Relaxed structures: Fm-3m MgS(100) on P42/nmc ZrO2(001)

1 cell of MgS(100) on 1 of ZrO2(001), with [01-1] along [100]; the film is strained by −1.8% and −1.8% in the plane and +1.3% along its normal. The learned potential PET-MAD placed the film on the substrate, for up to three pairs of terminations. DFT then relaxed up to 6 Å on each side of the interface, with the rest of the substrate held and the rest of the film rigid, and the same atoms of each slab alone.

The interface (7 Mg, 14 O, 7 S and 7 Zr atoms), relaxed in r2SCAN+rVV10:
35
Lattice="3.5958 0 0 0 3.5958 0 0 0 50.4" pbc="T T F"
O 1.779 0.008 7.59
Zr 1.781 1.804 8.537
O 3.58 1.808 9.475
O 1.781 0.009 10.207
Zr 3.577 0.001 11.177
O 3.589 1.799 12.182
O 1.796 0 12.787
Zr 1.798 1.798 13.797
O 0 1.798 14.838
O 1.798 0 15.356
Zr 0 0 16.397
O 0 1.798 17.438
O 1.798 0 17.957
Zr 1.798 1.798 18.998
O 3.595 1.792 20.018
O 1.799 3.59 20.599
Zr 3.595 0.003 21.61
O 0 1.8 22.597
O 1.798 0.027 23.279
Zr 1.797 1.82 24.238
O 3.595 2.155 25.116
S 1.796 0.51 26.974
Mg 3.594 2.323 27.091
Mg 1.795 0.539 29.624
S 3.593 2.335 29.66
S 1.794 0.539 32.273
Mg 3.592 2.337 32.273
Mg 1.794 0.539 34.898
S 3.592 2.337 34.898
S 1.794 0.539 37.523
Mg 3.592 2.337 37.523
S 3.591 2.334 40.113
Mg 1.793 0.537 40.2
Mg 3.589 2.335 42.643
S 1.793 0.535 42.836

The strained slab of Fm-3m MgS(100) alone (7 Mg and 7 S atoms), relaxed in r2SCAN+rVV10:
14
Lattice="3.5958 0 0 0 3.5958 0 0 0 30.24" pbc="T T F"
S 1.795 0.553 7.171
Mg 3.592 2.351 7.366
Mg 1.795 0.554 9.823
S 3.593 2.352 9.89
S 1.796 0.555 12.495
Mg 3.594 2.353 12.495
Mg 1.796 0.555 15.12
S 3.594 2.353 15.12
S 1.796 0.555 17.744
Mg 3.594 2.353 17.744
S 3.593 2.35 20.335
Mg 1.794 0.553 20.422
Mg 3.591 2.351 22.865
S 1.794 0.551 23.058
